Relaxed structures from a DFT study of O on B's site beside a vacancy of N in free-standing monolayer h-BN

They can include metastable forms and reference structures, such as a clean host or a free molecule. Learned potentials proposed many of the starting structures, and made any amorphous part.

A slab (B80N80O, net moment 2 μB), relaxed in HSE06:
161
Lattice="22.4557 0 0 -11.2278 19.4472 0 0 0 16" pbc="T T F"
N -9.909 18.591 7.084
B 2.408 0.005 7.36
N -7.539 18.736 7.415
B 4.936 0.005 7.457
B 7.452 0.003 7.486
B 9.969 0.003 7.499
B 12.484 0.004 7.51
B 15 0.005 7.529
N 2.302 1.447 7.49
N 4.899 1.444 7.491
N 7.44 1.442 7.5
N 9.966 1.442 7.507
N 12.487 1.442 7.513
N 15.012 1.443 7.527
B 3.614 2.149 7.519
B 1.009 2.198 7.535
B 6.172 2.153 7.51
B 8.703 2.154 7.512
B 11.226 2.155 7.515
B 13.748 2.155 7.521
B 16.278 2.155 7.541
N 6.2 3.593 7.537
N 8.713 3.594 7.529
N 11.226 3.594 7.526
N 13.74 3.594 7.527
N 16.252 3.594 7.536
B 7.459 4.309 7.542
B 9.97 4.309 7.535
B 12.482 4.309 7.531
B 14.993 4.31 7.533
B 17.501 4.311 7.543
N 12.48 5.749 7.543
N 14.984 5.75 7.537
N 17.485 5.753 7.542
B 13.731 6.468 7.545
B 16.232 6.472 7.54
N -3.738 7.928 7.545
N 16.226 7.914 7.543
B -4.987 8.643 7.542
B -2.496 8.661 7.546
N -4.988 10.084 7.538
N -2.496 10.1 7.536
N 0 10.105 7.546
B -3.745 10.814 7.532
B -1.249 10.822 7.535
B 1.249 10.822 7.549
B 16.219 10.799 7.547
N -6.238 12.24 7.545
N -3.745 12.255 7.522
N -1.248 12.262 7.524
N 1.25 12.262 7.539
B -4.995 12.97 7.526
B -2.499 12.979 7.516
B 0 12.982 7.526
B 2.5 12.979 7.548
N -4.998 14.412 7.51
N -2.5 14.42 7.503
N 0.001 14.422 7.516
N 2.502 14.421 7.542
B -6.249 15.129 7.512
B -3.752 15.137 7.497
B -1.251 15.14 7.504
B 1.252 15.14 7.523
N -8.742 16.537 7.512
N -6.259 16.571 7.477
N -3.759 16.578 7.484
N -1.253 16.58 7.497
N 1.254 16.581 7.515
N 3.76 16.579 7.549
B 12.456 17.246 7.506
B -7.514 17.289 7.455
B -5.014 17.295 7.473
B -2.508 17.297 7.489
B 0 17.297 7.504
B 2.508 17.297 7.526
N -5.029 18.736 7.47
N -2.515 18.736 7.489
N 0 18.737 7.502
N 2.514 18.737 7.518
N 5.028 18.738 7.55
B 17.514 0.007 7.581
N 17.552 1.444 7.566
B -1.003 2.197 7.602
B 18.834 2.154 7.585
N -1.213 3.624 7.584
N 1.211 3.627 7.572
N 3.691 3.591 7.557
N 18.761 3.593 7.557
B -2.465 4.329 7.573
B 2.464 4.33 7.57
B 4.951 4.308 7.555
B 0 4.384 7.578
N 7.469 5.75 7.559
N 9.974 5.749 7.551
N -2.482 5.773 7.565
N -0.001 5.808 7.576
N 2.481 5.774 7.577
N 4.969 5.753 7.569
B -3.731 6.486 7.55
B -1.249 6.513 7.567
B 1.249 6.513 7.575
B 3.73 6.486 7.574
B 6.221 6.471 7.569
B 8.722 6.467 7.563
B 11.226 6.466 7.555
N -1.248 7.949 7.557
N 1.248 7.949 7.568
N 3.737 7.929 7.574
N 6.229 7.914 7.578
N 8.726 7.908 7.579
N 11.227 7.906 7.572
N 13.728 7.908 7.555
B 4.986 8.643 7.577
B 7.479 8.631 7.585
B 9.977 8.626 7.586
B 12.477 8.626 7.572
B 14.975 8.631 7.552
B 0 8.667 7.557
B 2.496 8.661 7.568
N 2.497 10.1 7.561
N 4.989 10.085 7.579
N 7.482 10.073 7.599
N 9.978 10.066 7.609
N 12.476 10.066 7.59
N 14.973 10.072 7.559
B 3.745 10.815 7.568
B 6.237 10.8 7.594
B 8.731 10.788 7.617
B 11.228 10.784 7.616
B 13.724 10.788 7.58
N 6.239 12.242 7.602
N 8.732 12.23 7.644
N 11.228 12.224 7.646
N 13.723 12.228 7.59
N 3.747 12.256 7.565
B 12.475 12.944 7.627
B 4.996 12.971 7.584
B 7.487 12.955 7.632
B 14.969 12.954 7.565
N -7.487 14.393 7.554
N 5 14.414 7.585
N 7.49 14.396 7.647
N 12.474 14.382 7.64
B 3.753 15.138 7.559
B 6.25 15.129 7.621
B 13.72 15.104 7.576
N 6.26 16.575 7.627
B 5.012 17.297 7.573
N 20.143 1.446 7.656
B 9.981 12.944 7.673
N 9.982 14.384 7.724
B 8.738 15.104 7.704
B 11.232 15.099 7.721
B 7.509 17.29 7.696
N 7.539 18.739 7.666
B 20.006 0.025 7.824
N 8.742 16.546 7.757
N 11.229 16.539 7.778
B 9.991 17.224 7.909
N 9.93 18.657 8.219
O 10.869 19.205 8.916

A slab (B80N80O, charge -1, net moment 1 μB), relaxed in HSE06:
161
Lattice="22.4557 0 0 -11.2278 19.4472 0 0 0 16" pbc="T T F"
N 10.039 18.671 7.04
B 8.888 19.399 7.204
B 12.489 0.002 7.348
B 15.01 0 7.347
N 15.015 1.442 7.342
N 17.557 1.444 7.324
N 20.151 1.45 7.301
B 16.294 2.147 7.337
B 18.857 2.139 7.328
B 13.757 2.152 7.349
N 16.255 3.593 7.346
B -1.252 15.14 7.348
N -1.255 16.58 7.344
B -2.509 17.296 7.35
B 0 17.297 7.346
N -0.001 18.736 7.347
N 2.513 18.736 7.349
N 7.542 18.734 7.324
B 6.312 19.442 7.336
B 4.931 0.001 7.431
B 7.451 0.003 7.369
B 9.97 0.003 7.352
N 4.898 1.442 7.438
N 7.44 1.442 7.381
N 9.966 1.442 7.36
N 12.489 1.442 7.351
B -1.021 2.181 7.374
B 6.168 2.151 7.408
B 8.703 2.154 7.375
B 11.23 2.154 7.36
N -1.215 3.631 7.391
N 1.208 3.619 7.442
N 3.688 3.588 7.435
N 6.199 3.592 7.41
N 8.713 3.594 7.387
N 11.227 3.594 7.371
N 13.742 3.594 7.357
N 18.764 3.594 7.353
B -2.464 4.326 7.37
B 2.455 4.322 7.439
B 4.946 4.305 7.42
B 7.457 4.308 7.402
B 9.971 4.309 7.385
B 12.486 4.308 7.37
B 15 4.306 7.357
B 17.509 4.305 7.354
B -0.007 4.377 7.412
N 7.468 5.75 7.409
N 9.974 5.75 7.397
N 12.48 5.75 7.383
N -2.483 5.778 7.373
N -0.002 5.809 7.402
N 2.479 5.771 7.425
N 4.967 5.752 7.418
N 14.985 5.751 7.368
N 17.485 5.755 7.362
B -3.73 6.486 7.366
B -1.25 6.511 7.384
B 1.245 6.51 7.41
B 3.726 6.484 7.419
B 6.219 6.471 7.415
B 8.722 6.469 7.409
B 11.228 6.468 7.398
B 13.734 6.468 7.382
B 16.235 6.471 7.368
N -3.738 7.931 7.366
N 1.247 7.949 7.398
N 3.735 7.928 7.413
N 6.228 7.914 7.42
N 8.726 7.91 7.421
N 11.227 7.908 7.414
N 13.728 7.91 7.396
N 16.225 7.916 7.374
N -1.249 7.951 7.377
B -4.987 8.644 7.369
B 4.984 8.644 7.417
B 7.478 8.635 7.426
B 9.977 8.631 7.427
B 12.477 8.63 7.416
B 14.976 8.633 7.39
B -2.497 8.66 7.367
B -0.002 8.666 7.383
B 2.494 8.66 7.403
N -4.989 10.086 7.37
N -2.497 10.101 7.361
N -0.001 10.105 7.374
N 2.494 10.1 7.395
N 4.987 10.085 7.417
N 7.481 10.075 7.435
N 9.978 10.07 7.446
N 12.476 10.069 7.438
N 14.973 10.075 7.401
B -6.238 10.802 7.388
B -3.746 10.815 7.363
B -1.25 10.822 7.363
B 1.248 10.822 7.381
B 3.744 10.816 7.404
B 6.237 10.805 7.428
B 8.731 10.798 7.449
B 13.723 10.794 7.432
N -6.238 12.242 7.395
N 6.237 12.243 7.432
N -3.746 12.256 7.36
N -1.25 12.262 7.356
N 1.247 12.261 7.372
N 3.743 12.255 7.399
B -4.997 12.972 7.377
B -2.5 12.979 7.354
B -0.001 12.982 7.36
B 2.498 12.98 7.381
B 4.995 12.975 7.413
B 14.967 12.959 7.435
N -4.998 14.412 7.381
N -2.502 14.419 7.351
N -0.002 14.421 7.353
N 2.498 14.419 7.372
N 4.995 14.412 7.403
B -6.251 15.13 7.425
B -3.754 15.137 7.363
B 1.251 15.14 7.358
B 3.753 15.138 7.38
B 6.251 15.136 7.414
N 8.745 16.55 7.428
N -6.257 16.572 7.441
N -3.759 16.578 7.36
N 1.251 16.579 7.352
N 3.755 16.577 7.367
N 6.255 16.571 7.383
B -5.016 17.295 7.391
B 2.51 17.296 7.355
B 5.019 17.295 7.366
B 7.525 17.297 7.371
B 9.997 17.336 7.367
N -5.03 18.736 7.382
N -2.515 18.736 7.352
N 5.028 18.735 7.351
B 3.604 2.143 7.47
B 0.982 2.183 7.481
B 11.227 10.794 7.458
N 8.732 12.234 7.463
N 11.228 12.229 7.491
N 13.724 12.232 7.458
B 7.488 12.967 7.451
B 9.981 12.963 7.488
B 12.473 12.956 7.507
N -7.487 14.396 7.455
N 7.487 14.399 7.452
N 9.984 14.391 7.508
B 8.74 15.133 7.473
B 13.717 15.111 7.539
B -7.513 17.287 7.537
N -7.538 18.734 7.517
N 2.302 1.438 7.555
N 12.476 14.387 7.569
B 11.225 15.128 7.585
N -8.735 16.544 7.62
B 2.438 0.007 7.742
N 11.23 16.55 7.667
B 12.464 17.228 7.837
N -9.873 18.632 8.241
O -10.798 19.184 8.96

A slab (B80N80O, charge -1, net moment 1 μB), relaxed in HSE06:
161
Lattice="22.4557 0 0 -11.2278 19.4472 0 0 0 16" pbc="T T F"
N 0 5.852 7.423
B -1.246 6.536 7.441
B 1.246 6.536 7.442
N -1.249 7.978 7.435
N 1.249 7.978 7.437
B 0 8.688 7.44
N -1.196 3.664 7.536
N 1.197 3.664 7.536
B -2.434 4.337 7.546
B 2.434 4.337 7.547
B 0 4.42 7.483
N -2.475 5.794 7.486
N 2.476 5.794 7.488
B -3.719 6.491 7.514
B 3.719 6.491 7.517
N -3.735 7.94 7.495
N 3.735 7.94 7.499
B -4.982 8.645 7.527
B 4.982 8.645 7.531
B -2.495 8.676 7.469
B 2.496 8.676 7.472
N -4.988 10.09 7.534
N -2.498 10.119 7.487
N 0 10.129 7.466
N 2.498 10.119 7.491
N 4.988 10.09 7.539
B -3.746 10.825 7.523
B -1.25 10.839 7.492
B 1.25 10.839 7.494
B 3.747 10.824 7.529
N -1.25 12.28 7.53
N 1.251 12.28 7.532
N 3.671 3.594 7.626
N 18.785 3.594 7.625
B 4.924 4.301 7.62
B 15.013 4.299 7.649
B 17.532 4.301 7.618
N 7.462 5.742 7.615
N 9.972 5.738 7.633
N 12.484 5.738 7.632
N 14.994 5.742 7.613
N 4.96 5.753 7.57
N 17.496 5.753 7.567
B 6.209 6.463 7.581
B 8.716 6.455 7.614
B 11.228 6.452 7.624
B 13.74 6.455 7.612
B 16.247 6.463 7.578
N 6.225 7.91 7.56
N 8.724 7.897 7.598
N 11.228 7.893 7.611
N 13.732 7.897 7.595
N 16.231 7.91 7.555
B 7.474 8.621 7.581
B 9.976 8.611 7.609
B 12.48 8.611 7.608
B 14.982 8.621 7.576
N 7.48 10.064 7.588
N 9.978 10.051 7.626
N 12.478 10.051 7.624
N 14.976 10.064 7.583
B -6.237 10.798 7.571
B 6.237 10.798 7.577
B 8.729 10.776 7.626
B 13.727 10.776 7.622
N -6.24 12.24 7.599
N 6.24 12.24 7.606
N -3.749 12.266 7.554
N 3.749 12.266 7.559
B -5 12.977 7.593
B -2.502 12.992 7.56
B 0 12.996 7.551
B 2.502 12.992 7.565
B 5 12.977 7.599
N -5.006 14.419 7.628
N -2.505 14.432 7.601
N 0 14.436 7.595
N 2.506 14.432 7.605
N 5.006 14.419 7.634
B -3.761 15.146 7.631
B 3.761 15.146 7.636
B -1.254 15.151 7.618
B 1.255 15.151 7.62
B 4.888 0.004 7.727
B 7.429 0.003 7.704
B 9.962 0.003 7.701
B 12.494 0.003 7.701
B 15.028 0.003 7.706
B 17.568 0.004 7.729
N 4.868 1.44 7.72
N 7.423 1.44 7.705
N 9.961 1.44 7.703
N 12.495 1.44 7.703
N 15.033 1.44 7.705
N 17.588 1.44 7.72
B 3.56 2.146 7.703
B 6.142 2.147 7.697
B 8.69 2.148 7.695
B 11.228 2.149 7.695
B 13.766 2.148 7.695
B 16.314 2.147 7.697
B 18.896 2.146 7.703
B -0.893 2.218 7.667
B 0.894 2.218 7.667
N 6.184 3.588 7.662
N 8.705 3.587 7.673
N 11.228 3.587 7.675
N 13.751 3.587 7.672
N 16.272 3.588 7.661
B 7.443 4.299 7.65
B 9.966 4.298 7.66
B 12.49 4.298 7.66
B 11.228 10.767 7.653
N 8.73 12.214 7.668
N 11.228 12.203 7.715
N 13.726 12.214 7.664
B 7.489 12.949 7.66
B 9.98 12.923 7.739
B 12.476 12.923 7.737
B 14.967 12.949 7.654
N -7.493 14.387 7.697
N 7.494 14.387 7.703
B -6.26 15.134 7.676
B 6.26 15.134 7.681
N -6.277 16.575 7.704
N -3.77 16.585 7.665
N -1.257 16.589 7.657
N 1.258 16.589 7.658
N 3.771 16.585 7.669
N 6.277 16.575 7.709
B -5.033 17.301 7.691
B -2.518 17.302 7.674
B 0 17.303 7.672
B 2.518 17.302 7.676
B 5.034 17.301 7.695
N -5.058 18.738 7.707
N -2.528 18.74 7.698
N 0 18.74 7.697
N 2.528 18.74 7.699
N 5.059 18.738 7.71
B 2.343 0.026 7.85
N 2.262 1.45 7.76
N 20.194 1.45 7.76
N 9.979 14.352 7.836
N 12.477 14.352 7.833
B 8.743 15.093 7.791
B 13.713 15.093 7.787
N -8.755 16.526 7.825
N 8.755 16.526 7.829
B -7.539 17.294 7.764
B 7.539 17.294 7.768
N -7.596 18.734 7.765
N 7.596 18.734 7.768
B 20.113 0.026 7.851
B 11.228 15.056 7.937
B 10.005 17.206 8.012
B 12.451 17.206 8.011
N -10.045 18.621 8.045
N 10.045 18.621 8.045
N 11.228 16.469 8.113
O 11.228 19.184 8.577

A slab (B80N80O, charge -2), relaxed in HSE06:
161
Lattice="22.4557 0 0 -11.2278 19.4472 0 0 0 16" pbc="T T F"
N -10.011 18.629 6.918
B -8.903 19.377 7.209
B 12.488 -0.002 7.441
N 2.292 1.434 7.364
N 4.894 1.437 7.412
N 7.439 1.438 7.438
N 9.966 1.439 7.445
N 12.489 1.439 7.449
B 3.579 2.121 7.43
B 6.153 2.14 7.437
B 8.696 2.148 7.448
B -10.002 17.341 7.405
N -7.542 18.727 7.426
N 0 18.732 7.448
N 2.513 18.731 7.434
N 5.026 18.73 7.44
B -6.32 19.435 7.441
B 3.782 19.444 7.442
N 15.015 1.439 7.468
N 17.556 1.437 7.532
B 13.757 2.149 7.474
B 16.297 2.142 7.519
B 0.993 2.152 7.507
B 11.227 2.151 7.457
N 3.686 3.582 7.512
N 6.197 3.589 7.467
N 8.713 3.592 7.468
N 11.228 3.593 7.484
N 13.744 3.592 7.512
B 4.938 4.294 7.513
B 7.451 4.302 7.486
B 9.969 4.307 7.494
B 12.487 4.307 7.518
N 7.469 5.749 7.526
N 9.975 5.75 7.533
B 8.721 6.468 7.547
N 2.5 14.413 7.524
N 4.996 14.408 7.53
B 1.252 15.134 7.516
B 3.754 15.133 7.501
N -3.751 16.571 7.54
N -1.25 16.574 7.508
N 1.253 16.573 7.473
N 3.754 16.571 7.459
N 6.252 16.567 7.522
B -7.525 17.295 7.511
B -5.018 17.292 7.523
B -2.509 17.291 7.504
B 0 17.292 7.474
B 2.51 17.291 7.451
B 5.018 17.291 7.467
N -5.027 18.73 7.475
N -2.513 18.731 7.466
B -3.785 19.443 7.458
B -1.261 19.445 7.451
B 6.308 19.439 7.49
B 18.868 2.126 7.603
N 1.213 3.61 7.647
N 16.259 3.589 7.563
N 18.77 3.583 7.644
B 2.455 4.307 7.609
B 15.005 4.303 7.56
B 17.519 4.295 7.628
N 4.968 5.748 7.563
N 12.482 5.75 7.56
N 14.989 5.748 7.606
B 3.726 6.476 7.622
B 6.217 6.466 7.558
B 11.229 6.469 7.566
B 13.737 6.468 7.603
N 3.739 7.925 7.637
N 6.23 7.914 7.587
N 8.728 7.911 7.585
N 11.229 7.911 7.608
N 13.73 7.911 7.642
B 4.986 8.641 7.611
B 7.48 8.636 7.595
B 9.979 8.636 7.615
B 12.479 8.636 7.642
N 2.498 10.095 7.649
N 4.99 10.085 7.608
N 7.484 10.078 7.614
B 3.746 10.811 7.612
B 6.24 10.807 7.605
B 8.734 10.807 7.644
N 6.241 12.246 7.594
N 1.25 12.255 7.613
N 3.746 12.251 7.58
B -2.496 12.975 7.648
B 0.002 12.976 7.61
B 2.5 12.974 7.571
B 4.998 12.972 7.566
B 7.494 12.976 7.623
N -4.99 14.408 7.635
N -2.495 14.413 7.599
N 0.002 14.415 7.558
N 7.492 14.409 7.611
B -6.249 15.136 7.624
B -3.751 15.134 7.592
B -1.25 15.135 7.555
B 6.253 15.134 7.552
N -8.739 16.552 7.571
N -6.249 16.567 7.557
B 7.518 17.292 7.601
N 7.534 18.724 7.552
N 20.143 1.428 7.653
B -0.973 2.132 7.682
B -2.447 4.3 7.746
B 0.004 4.352 7.747
N 17.49 5.747 7.679
N 2.482 5.767 7.662
B -3.721 6.472 7.737
B 1.249 6.496 7.725
B 16.241 6.466 7.66
N -3.733 7.921 7.745
N 1.25 7.941 7.721
N 16.229 7.912 7.69
B -4.981 8.638 7.72
B 14.979 8.635 7.678
B 0.003 8.656 7.739
B 2.496 8.652 7.671
N -4.985 10.081 7.719
N -2.492 10.093 7.73
N 0.003 10.098 7.705
N 9.98 10.075 7.651
N 12.478 10.074 7.676
N 14.975 10.076 7.697
B -6.235 10.804 7.706
B -3.741 10.81 7.713
B -1.246 10.815 7.7
B 1.251 10.815 7.658
B 11.229 10.806 7.682
B 13.725 10.805 7.694
N -6.234 12.241 7.698
N -3.74 12.25 7.683
N 8.735 12.243 7.666
N 11.228 12.239 7.714
N 13.724 12.239 7.704
N -1.245 12.255 7.656
B -7.487 12.971 7.695
B -4.993 12.972 7.675
B 9.985 12.981 7.718
B 12.474 12.98 7.709
N -7.483 14.4 7.674
N 12.473 14.404 7.703
B -8.739 15.144 7.661
B 8.748 15.151 7.694
N 8.744 16.575 7.724
N -1.204 3.598 7.777
N -2.476 5.761 7.776
N 0.004 5.794 7.777
B -1.242 6.494 7.785
N -1.244 7.94 7.774
B -2.491 8.651 7.754
N 9.983 14.408 7.765
B 11.232 15.171 7.76
N 11.233 16.585 7.786
B 8.81 19.42 7.836
B 10.002 17.33 7.97
N 9.868 18.687 8.416
O 10.815 19.396 9.082

A slab (B80N80O, charge +2), relaxed in rev-vdW-DF2:
161
Lattice="22.5838 0 0 -11.2919 19.5581 0 0 0 16" pbc="T T F"
N 5.015 1.44 7.841
N 7.524 1.445 7.818
N 10.036 1.446 7.803
N 12.548 1.446 7.796
N 15.06 1.445 7.802
N 17.569 1.44 7.824
B 6.289 2.173 7.835
B 8.787 2.171 7.816
B 11.292 2.171 7.805
B 13.796 2.171 7.805
B 16.295 2.173 7.82
N 6.275 3.619 7.848
N 8.783 3.618 7.828
N 11.292 3.617 7.819
N 13.801 3.618 7.821
N 16.309 3.619 7.837
B 7.54 4.348 7.843
B 10.041 4.344 7.831
B 12.543 4.344 7.828
B 15.044 4.348 7.836
N 10.038 5.789 7.846
N 12.546 5.789 7.846
N -1.256 12.32 7.849
N 1.256 12.32 7.841
N 3.768 12.317 7.842
B -2.513 13.043 7.847
B 0 13.045 7.834
B 2.513 13.043 7.831
B 5.024 13.037 7.843
N -2.513 14.49 7.831
N 0 14.491 7.816
N 2.513 14.49 7.813
N 5.025 14.486 7.828
B -3.768 15.21 7.835
B -1.256 15.214 7.815
B 1.256 15.214 7.805
B 3.769 15.209 7.811
B 6.279 15.201 7.84
N -3.773 16.661 7.821
N -1.258 16.663 7.802
N 1.258 16.663 7.792
N 3.773 16.661 7.796
N 6.286 16.655 7.824
B -5.026 17.375 7.829
B -2.513 17.382 7.807
B 0 17.384 7.793
B 2.513 17.382 7.789
B 5.026 17.375 7.803
B 7.538 17.36 7.846
N -5.039 18.83 7.821
N -2.518 18.833 7.802
N 0 18.834 7.79
N 2.519 18.833 7.786
N 5.039 18.83 7.796
N 7.565 18.821 7.831
B -6.287 19.539 7.834
B 6.287 19.539 7.812
B -3.769 19.552 7.812
B -1.256 19.555 7.797
B 1.256 19.555 7.789
B 3.769 19.552 7.792
N 2.498 1.414 7.89
N 20.086 1.414 7.879
B 3.819 2.184 7.868
B 18.765 2.184 7.855
B 1.572 2.367 7.916
B 21.012 2.367 7.909
N 3.767 3.625 7.884
N 18.817 3.625 7.876
N -1.239 3.668 7.938
N 1.239 3.668 7.941
B 0 4.421 7.939
B 2.565 4.407 7.914
B 5.046 4.36 7.869
B 17.538 4.361 7.862
B 20.019 4.407 7.91
N -2.516 5.818 7.911
N 0 5.823 7.929
N 2.516 5.818 7.91
N 5.024 5.798 7.876
N 7.531 5.792 7.855
N 15.053 5.792 7.854
N 17.56 5.798 7.875
B 3.789 6.546 7.89
B 6.289 6.526 7.866
B 8.79 6.518 7.856
B 11.292 6.515 7.855
B 13.794 6.518 7.858
B 16.295 6.526 7.869
B 18.795 6.546 7.892
B -1.266 6.56 7.917
B 1.266 6.56 7.915
N -3.77 7.978 7.891
N -1.258 7.983 7.903
N 1.258 7.983 7.9
N 3.77 7.978 7.883
N 6.277 7.968 7.87
N 8.784 7.962 7.868
N 11.292 7.96 7.872
N 13.8 7.962 7.874
N 16.306 7.968 7.879
B -2.52 8.713 7.892
B 0 8.716 7.894
B 2.52 8.713 7.884
B 5.032 8.703 7.872
B 7.536 8.691 7.871
B 10.04 8.685 7.878
B 12.544 8.685 7.882
B 15.048 8.691 7.882
B 17.552 8.703 7.884
N -5.023 10.144 7.883
N -2.513 10.149 7.879
N 2.513 10.149 7.867
N 5.023 10.144 7.865
N 7.53 10.136 7.875
N 10.038 10.131 7.893
N 12.546 10.131 7.9
N 15.054 10.136 7.891
N 0 10.15 7.874
B -3.771 10.873 7.875
B -1.258 10.878 7.868
B 1.258 10.878 7.861
B 3.772 10.873 7.858
B 6.28 10.865 7.867
B 8.785 10.854 7.889
B 11.292 10.85 7.908
B 13.798 10.854 7.902
B 16.303 10.865 7.887
N -6.277 12.312 7.887
N -3.768 12.317 7.864
N 6.277 12.312 7.861
N 8.783 12.302 7.898
N 11.292 12.298 7.93
N 13.801 12.302 7.915
B -5.024 13.037 7.869
B 7.532 13.028 7.878
B 10.037 13.013 7.926
B 12.547 13.013 7.936
B 15.052 13.028 7.901
N -7.534 14.481 7.898
N -5.025 14.487 7.857
N 7.534 14.481 7.873
N 10.036 14.464 7.948
B -6.279 15.201 7.869
B 8.788 15.188 7.906
B 13.795 15.188 7.925
N -8.796 16.651 7.911
N -6.286 16.656 7.853
N 8.796 16.651 7.892
B -7.538 17.36 7.87
N -10.067 18.785 7.925
N -7.565 18.821 7.852
N 10.067 18.785 7.916
B -8.822 19.505 7.888
B 8.822 19.505 7.874
N 12.547 14.464 7.959
B 11.292 15.163 7.985
N 11.291 16.614 8.026
B 10.061 17.328 7.957
B 12.522 17.328 7.966
O 11.291 19.533 8.214

A slab (B80N80O, charge +1, net moment 1 μB), relaxed in rev-vdW-DF2:
161
Lattice="22.5838 0 0 -11.2919 19.5581 0 0 0 16" pbc="T T F"
N -1.218 3.676 7.722
N 1.218 3.676 7.722
B -2.482 4.377 7.732
B 0 4.443 7.703
B 2.482 4.377 7.733
N -2.497 5.821 7.715
N 2.497 5.821 7.715
N 4.996 5.788 7.746
N 17.588 5.788 7.746
N 0 5.863 7.689
B -3.755 6.534 7.727
B 3.755 6.534 7.728
B -1.259 6.57 7.698
B 1.259 6.57 7.698
N -3.759 7.981 7.723
N -1.256 8.008 7.7
N 1.256 8.008 7.7
N 3.759 7.981 7.724
N 6.264 7.956 7.747
N 16.32 7.956 7.746
B -5.016 8.695 7.735
B -2.513 8.721 7.713
B 0 8.73 7.702
B 2.513 8.721 7.714
B 5.016 8.695 7.736
N -5.017 10.144 7.739
N 5.017 10.144 7.74
N -2.512 10.167 7.72
N 0 10.174 7.712
N 2.512 10.167 7.721
B -3.768 10.881 7.735
B -1.257 10.894 7.721
B 1.257 10.894 7.721
B 3.768 10.881 7.735
N -3.77 12.331 7.746
N -1.257 12.342 7.734
N 1.257 12.342 7.734
N 3.77 12.331 7.747
B -2.515 13.06 7.747
B 0 13.064 7.741
B 2.515 13.06 7.747
B 4.941 0.008 7.825
B 7.483 0.005 7.807
B 10.023 0.005 7.805
B 12.561 0.005 7.805
B 15.101 0.005 7.807
B 17.643 0.008 7.825
N 10.02 1.449 7.801
N 12.564 1.449 7.801
N 2.291 1.466 7.83
N 4.909 1.452 7.81
N 7.473 1.45 7.803
N 15.111 1.45 7.803
N 17.675 1.452 7.81
N 20.293 1.466 7.831
B 3.63 2.176 7.797
B 6.203 2.168 7.798
B 8.751 2.165 7.796
B 11.292 2.164 7.797
B 13.833 2.165 7.797
B 16.381 2.168 7.798
B 18.953 2.176 7.797
B -1.005 2.259 7.771
B 1.005 2.259 7.771
N 3.706 3.618 7.761
N 6.23 3.612 7.78
N 8.76 3.61 7.786
N 11.292 3.61 7.788
N 13.824 3.61 7.786
N 16.354 3.612 7.78
N 18.878 3.618 7.761
B 4.98 4.339 7.761
B 7.501 4.331 7.777
B 10.028 4.328 7.782
B 12.556 4.328 7.782
B 15.083 4.331 7.777
B 17.604 4.339 7.761
N 7.51 5.778 7.765
N 10.031 5.774 7.773
N 12.553 5.774 7.773
N 15.074 5.778 7.765
B 6.258 6.507 7.752
B 8.773 6.497 7.766
B 11.292 6.493 7.77
B 13.811 6.497 7.765
B 16.326 6.507 7.752
N 8.776 7.945 7.76
N 11.292 7.941 7.765
N 13.808 7.945 7.76
B 7.522 8.672 7.755
B 10.034 8.661 7.764
B 12.55 8.661 7.764
B 15.062 8.672 7.754
N 7.523 10.122 7.758
N 10.035 10.11 7.771
N 12.549 10.11 7.771
N 15.061 10.122 7.758
B 8.779 10.833 7.772
B 11.292 10.824 7.782
B 13.805 10.833 7.772
B 6.273 10.857 7.755
B 16.311 10.857 7.754
N -6.275 12.308 7.766
N 6.275 12.308 7.767
N 8.779 12.283 7.79
N 11.292 12.274 7.808
N 13.805 12.283 7.79
B -5.026 13.046 7.763
B 5.026 13.046 7.764
B 7.529 13.016 7.789
B 10.034 12.986 7.819
B 12.55 12.986 7.818
B 15.055 13.016 7.788
N -7.534 14.469 7.808
N -5.034 14.499 7.778
N -2.52 14.51 7.763
N 0 14.514 7.759
N 2.52 14.51 7.764
N 5.034 14.499 7.779
N 7.534 14.469 7.809
B -6.29 15.213 7.802
B -3.779 15.228 7.778
B -1.26 15.234 7.769
B 1.26 15.234 7.769
B 3.779 15.228 7.779
B 6.29 15.213 7.802
B 8.787 15.168 7.846
B 13.797 15.168 7.846
N -6.312 16.671 7.82
N -3.792 16.68 7.794
N -1.264 16.682 7.787
N 1.264 16.682 7.787
N 3.792 16.68 7.795
N 6.312 16.671 7.821
B -5.052 17.398 7.809
B -2.528 17.4 7.796
B 0 17.4 7.794
B 2.528 17.4 7.796
B 5.052 17.398 7.81
N -5.083 18.848 7.813
N -2.54 18.847 7.805
N 0 18.847 7.805
N 2.54 18.847 7.806
N 5.083 18.848 7.814
B 2.399 0.027 7.909
B 20.185 0.027 7.909
N 10.034 14.435 7.862
N 12.549 14.435 7.862
B 11.292 15.122 7.909
N -8.801 16.624 7.87
N 8.801 16.624 7.87
B -7.568 17.384 7.854
B 7.568 17.384 7.854
N -7.632 18.846 7.863
N 7.632 18.846 7.863
N 11.292 16.567 7.991
B 10.06 17.279 7.96
B 12.524 17.279 7.96
N -10.093 18.725 8.022
N 10.093 18.725 8.022
O 11.292 19.388 8.311
